Relaxed surfaces of Pt3Te22 (Cm)

Miller indices refer to the conventional cell with roughly a = 6.7 Å, b = 12.3 Å, c = 18.6 Å, beta = 91.7°. A slab's termination, or an adsorbate's site, needn't be the most stable one. Unless it was free, the lattice is the bulk crystal's, which may come from another functional.

A (001) slab (Pt3Te22), relaxed in r2SCAN+rVV10 with the first 8 atoms held:
25
Lattice="6.5589 0 0 3.2795 6.1699 0 0 0 29.59" pbc="T T F"
Te 5.597 0 13.14
Te 2.309 0 13.219
Te 2.314 3.096 13.179
Te 5.593 3.074 13.179
Te 2.259 0 16.23
Te 5.545 0 16.29
Te 2.264 3.082 16.257
Te 5.543 3.088 16.257
Te 5.818 0 7.108
Te 2.556 2.069 7.11
Te 5.836 4.101 7.11
Pt 1.525 0 8.505
Pt 4.803 2.059 8.537
Pt 8.082 4.111 8.537
Te 3.762 0 9.932
Te 7.06 2.045 9.938
Te 3.78 4.124 9.938
Te 2.223 1.543 19.292
Te 5.503 1.54 19.319
Te 5.503 4.627 19.292
Te 8.783 4.63 19.319
Te 2.2 1.531 22.425
Te 5.481 1.55 22.396
Te 5.48 4.639 22.425
Te 8.761 4.62 22.396
